Relaxed structures: I41/amd Sn(100) on Pm-3m PdCu3(110)

5 cells of Sn(100) on 5 of PdCu3(110), with [012] along [1-1-2]; the film is strained by +4.1% and −1.8% in the plane and −1.1% along its normal. The learned potential PET-MAD placed the film on the substrate, for up to three pairs of terminations. DFT then relaxed up to 6 Å on each side of the interface, with the rest of the substrate held and the rest of the film rigid, and the same atoms of each slab alone.

The interface (Cu75Pd25Sn40), relaxed in r2SCAN+rVV10:
140
Lattice="-7.3305 5.1834 0 -3.6652 -10.3669 0 0 0 35.84" pbc="T T F"
Cu -5.5 -9.016 6.979
Cu -5.5 -6.537 6.979
Cu -9.165 -3.833 6.979
Cu -5.5 -3.833 6.979
Cu -1.835 -3.833 6.979
Cu -9.165 -1.353 6.979
Cu -5.5 -1.353 6.979
Cu -1.835 -1.353 6.979
Cu -5.5 1.351 6.979
Cu -5.5 3.83 6.979
Cu -3.666 -7.776 8.099
Pd -7.332 -5.184 8.082
Pd -3.666 -5.184 8.082
Cu -7.332 -2.592 8.099
Cu -3.666 -2.592 8.099
Pd -7.332 -0.001 8.082
Pd -3.666 -0.001 8.082
Pd -0.001 -0.001 8.082
Cu -7.332 2.591 8.099
Cu -3.666 2.591 8.099
Cu -9.163 -6.475 9.439
Cu -5.498 -6.475 9.439
Cu -9.163 -3.891 9.438
Cu -5.498 -3.891 9.438
Cu -1.832 -3.891 9.438
Cu -9.163 -1.292 9.439
Cu -5.498 -1.292 9.439
Cu -1.833 -1.292 9.439
Cu -5.498 1.292 9.438
Cu -1.832 1.292 9.438
Pd -3.665 -7.776 10.709
Cu -7.33 -5.183 10.698
Cu -3.665 -5.184 10.698
Pd -7.33 -2.592 10.709
Pd -3.665 -2.592 10.709
Cu -7.33 0 10.698
Cu -3.665 0 10.698
Cu 0 0 10.698
Pd -7.33 2.591 10.709
Pd -3.665 2.591 10.709
Cu -5.498 -6.479 11.979
Cu -9.163 -3.888 11.979
Cu -5.498 -3.888 11.979
Cu -1.833 -3.888 11.979
Cu -9.163 -1.296 11.979
Cu -5.498 -1.296 11.979
Cu -1.833 -1.296 11.979
Cu -5.498 1.296 11.979
Cu -1.833 1.296 11.979
Cu -5.498 3.888 11.979
Cu -3.665 -7.775 13.275
Pd -7.33 -5.183 13.275
Pd -3.665 -5.183 13.275
Cu -7.33 -2.592 13.275
Cu -3.665 -2.592 13.275
Pd -7.33 0 13.275
Pd -3.665 0 13.275
Pd 0 0 13.275
Cu -7.33 2.592 13.275
Cu -3.665 2.592 13.275
Cu -5.493 -1.308 14.546
Cu -5.484 1.299 14.55
Cu -5.508 -9.059 14.556
Cu -9.171 -6.47 14.556
Cu -5.503 -6.463 14.551
Cu -9.176 -3.886 14.558
Cu -5.497 -3.88 14.57
Cu -1.822 -3.892 14.559
Cu -9.166 -1.291 14.554
Cu -1.82 -1.296 14.557
Pd -3.685 -7.753 15.828
Pd -3.631 -2.597 15.839
Cu -7.307 0.001 15.844
Pd -7.335 -7.738 15.864
Cu -7.348 -5.157 15.865
Cu -3.667 -5.165 15.896
Pd -7.351 -2.593 15.857
Cu -3.634 0.002 15.867
Cu -0.029 0.018 15.902
Pd -7.312 2.589 15.851
Cu -9.202 -6.399 17.12
Cu -5.519 -6.419 17.121
Cu -9.235 -3.873 17.147
Cu -1.784 -3.904 17.15
Cu -5.463 -1.304 17.066
Cu -1.792 -1.282 17.137
Cu -9.164 -1.241 17.117
Cu -5.431 1.29 17.091
Cu -1.87 1.307 17.133
Cu -5.495 -3.876 17.166
Cu -3.736 -7.71 18.314
Cu -3.572 -2.64 18.349
Cu -7.454 -2.558 18.368
Pd -7.217 0.058 18.44
Cu -7.184 2.618 18.404
Pd -7.38 -5.16 18.469
Pd -3.648 -0.035 18.548
Cu -3.721 2.598 18.468
Pd -3.632 -5.178 18.551
Pd -3.793 -10.265 18.673
Sn -5.471 -1.612 19.821
Sn -1.685 -1.767 20.004
Sn -5.555 -6.305 20.055
Sn -9.216 -6.208 20.136
Sn -8.904 -0.704 20.209
Sn -5.554 1.271 20.206
Sn -2.238 1.178 20.392
Sn -10.228 -3.307 20.604
Sn -7.273 -3.779 20.758
Sn -3.786 -3.827 20.906
Sn -1.543 -2.002 23.131
Sn -8.202 0.099 23.161
Sn -5.321 0.974 23.214
Sn -5.965 4.023 23.212
Sn -6.597 -6.226 23.269
Sn -4.566 -2.023 23.416
Sn -2.307 1.114 23.377
Sn -3.093 -8.505 23.499
Sn -7.402 -2.969 23.549
Sn -3.8 -5.375 23.587
Sn -6.37 -7.362 26.267
Sn -3.374 -7.15 26.269
Sn -9.971 -5.077 26.269
Sn -7.103 -4.252 26.267
Sn -4.107 -4.04 26.269
Sn -1.238 -3.215 26.267
Sn -7.836 -1.142 26.267
Sn -4.84 -0.93 26.269
Sn -1.971 -0.105 26.267
Sn -5.573 2.18 26.269
Sn -3.051 -8.566 28.979
Sn -6.721 -5.952 28.983
Sn -3.784 -5.456 28.979
Sn -7.454 -2.842 28.983
Sn -4.517 -2.346 28.979
Sn -1.589 -1.805 28.983
Sn -8.187 0.268 28.983
Sn -5.25 0.764 28.979
Sn -2.322 1.305 28.983
Sn -5.983 3.874 28.979

The strained slab of I41/amd Sn(100) alone (Sn40), relaxed in r2SCAN+rVV10:
40
Lattice="-7.3305 5.1834 0 -3.6652 -10.3669 0 0 0 21.6" pbc="T T F"
Sn -6.374 -7.407 6.633
Sn -3.442 -6.876 6.629
Sn -10.039 -4.804 6.63
Sn -7.106 -4.295 6.633
Sn -4.175 -3.766 6.63
Sn -1.243 -3.259 6.634
Sn -7.838 -1.186 6.633
Sn -4.907 -0.656 6.629
Sn -1.974 -0.15 6.634
Sn -5.642 2.453 6.632
Sn -3.074 -8.362 9.328
Sn -6.71 -5.917 9.331
Sn -3.809 -5.252 9.328
Sn -7.443 -2.806 9.33
Sn -4.54 -2.143 9.327
Sn -1.579 -1.77 9.33
Sn -8.176 0.304 9.329
Sn -5.275 0.968 9.329
Sn -2.312 1.341 9.33
Sn -6.007 4.079 9.329
Sn -6.396 -7.25 12.256
Sn -3.4 -7.039 12.258
Sn -9.997 -4.965 12.258
Sn -7.129 -4.14 12.256
Sn -4.133 -3.929 12.258
Sn -1.264 -3.104 12.256
Sn -7.862 -1.03 12.256
Sn -4.866 -0.819 12.258
Sn -1.997 0.006 12.256
Sn -5.599 2.291 12.258
Sn -3.077 -8.455 14.967
Sn -6.747 -5.841 14.971
Sn -3.81 -5.345 14.967
Sn -7.48 -2.731 14.971
Sn -4.543 -2.235 14.967
Sn -1.615 -1.694 14.971
Sn -8.213 0.379 14.971
Sn -5.276 0.875 14.967
Sn -2.349 1.416 14.971
Sn -6.009 3.985 14.967

The interface (Cu75Pd25Sn40), relaxed in r2SCAN+rVV10:
140
Lattice="-7.3305 5.1834 0 -3.6652 -10.3669 0 0 0 35.84" pbc="T T F"
Pd -3.666 -7.777 6.972
Cu -7.33 -5.186 7.045
Cu -3.665 -5.186 7.045
Pd -7.331 -2.594 6.972
Pd -3.666 -2.594 6.972
Cu -7.33 -0.003 7.045
Cu -3.665 -0.003 7.045
Pd -7.331 2.589 6.972
Pd -3.666 2.589 6.972
Cu -7.33 5.181 7.045
Cu -5.499 -9.067 8.218
Cu -5.497 -6.483 8.216
Cu -9.164 -3.883 8.218
Cu -5.499 -3.883 8.218
Cu -1.833 -3.883 8.218
Cu -9.163 -1.3 8.216
Cu -5.497 -1.3 8.216
Cu -1.832 -1.3 8.216
Cu -5.499 1.3 8.218
Cu -5.497 3.884 8.216
Cu -3.667 -7.775 9.519
Pd -7.33 -5.184 9.539
Pd -3.665 -5.184 9.539
Cu -7.333 -2.592 9.519
Cu -3.667 -2.592 9.519
Pd -7.33 0 9.539
Pd -3.665 0 9.539
Pd 0 0 9.539
Cu -7.333 2.591 9.519
Cu -3.667 2.591 9.519
Cu -5.498 -9.068 10.814
Cu -5.498 -6.48 10.815
Cu -9.163 -3.884 10.814
Cu -5.498 -3.884 10.814
Cu -1.833 -3.885 10.814
Cu -9.164 -1.297 10.815
Cu -5.498 -1.297 10.815
Cu -1.833 -1.297 10.815
Cu -5.498 1.299 10.814
Cu -5.498 3.886 10.815
Pd -3.665 -7.775 12.085
Cu -7.33 -5.183 12.085
Cu -3.665 -5.183 12.085
Pd -7.33 -2.592 12.085
Pd -3.665 -2.592 12.085
Cu -7.33 0 12.085
Cu -3.665 0 12.085
Cu 0 0 12.085
Pd -7.33 2.592 12.085
Pd -3.665 2.592 12.085
Cu -5.498 -6.479 13.381
Cu -9.163 -3.888 13.381
Cu -5.498 -3.888 13.381
Cu -1.833 -3.888 13.381
Cu -9.163 -1.296 13.381
Cu -5.498 -1.296 13.381
Cu -1.833 -1.296 13.381
Cu -5.498 1.296 13.381
Cu -1.833 1.296 13.381
Cu -5.498 3.888 13.381
Pd -7.34 0.006 14.646
Cu -7.338 2.597 14.644
Cu -3.658 -7.784 14.655
Pd -7.316 -5.189 14.656
Pd -3.662 -5.193 14.663
Cu -7.317 -2.596 14.669
Cu -3.682 -2.593 14.677
Pd -3.674 0.005 14.662
Pd -0.002 -0.005 14.671
Cu -3.659 2.589 14.665
Cu -9.146 -6.48 15.948
Cu -5.484 -6.512 15.939
Cu -9.137 -3.909 15.937
Cu -1.866 -3.862 15.941
Cu -9.141 -1.315 15.948
Cu -1.876 -1.284 15.949
Cu -5.518 1.312 15.919
Cu -5.48 -3.912 15.974
Cu -5.515 -1.292 15.952
Cu -1.825 1.291 15.965
Pd -3.606 -7.791 17.239
Cu -7.29 -5.22 17.25
Cu -7.393 0.002 17.198
Pd -7.365 2.638 17.201
Cu -10.98 -5.18 17.268
Cu -3.614 -5.185 17.258
Pd -7.304 -2.64 17.267
Pd -3.721 -2.576 17.308
Cu -3.704 0.005 17.265
Pd -3.678 2.561 17.274
Cu -5.435 -6.497 18.425
Cu -5.627 1.215 18.401
Cu -9.115 -6.444 18.478
Cu -9.11 -3.96 18.468
Cu -1.803 -3.873 18.509
Cu -5.611 -1.206 18.504
Cu -1.881 -1.206 18.463
Cu -1.815 1.263 18.481
Cu -5.446 -4.03 18.59
Cu -9.097 -1.243 18.57
Sn -3.601 -7.965 20.02
Sn -7.361 2.94 19.979
Sn -7.258 -2.865 20.119
Sn -3.838 -2.07 20.103
Sn -3.906 2.003 20.06
Sn -7.285 0.068 20.219
Sn -3.351 -5.011 20.264
Sn -6.365 -5.721 20.672
Sn -9.292 -5.17 20.854
Sn -1.743 0.044 20.91
Sn -4.656 1.273 23.179
Sn -3.196 -4.941 23.343
Sn -6.86 -2.745 23.282
Sn -3.967 -1.862 23.253
Sn -7.497 0.289 23.311
Sn -9.887 -2.758 23.351
Sn -0.932 -1.877 23.441
Sn -5.337 -8.952 23.587
Sn -9.087 -6.127 23.592
Sn -6.069 -5.772 23.558
Sn -5.772 -7.146 26.305
Sn -2.776 -6.935 26.307
Sn -9.373 -4.861 26.307
Sn -6.505 -4.036 26.305
Sn -3.509 -3.825 26.307
Sn -7.238 -0.926 26.305
Sn -4.242 -0.715 26.307
Sn -1.374 0.111 26.305
Sn -7.971 2.184 26.305
Sn -4.975 2.396 26.307
Sn -5.39 -8.847 29.021
Sn -9.051 -6.277 29.017
Sn -6.123 -5.737 29.021
Sn -3.186 -5.241 29.017
Sn -9.784 -3.167 29.017
Sn -6.856 -2.627 29.021
Sn -3.92 -2.131 29.017
Sn -0.992 -1.59 29.021
Sn -7.589 0.484 29.021
Sn -4.652 0.979 29.017
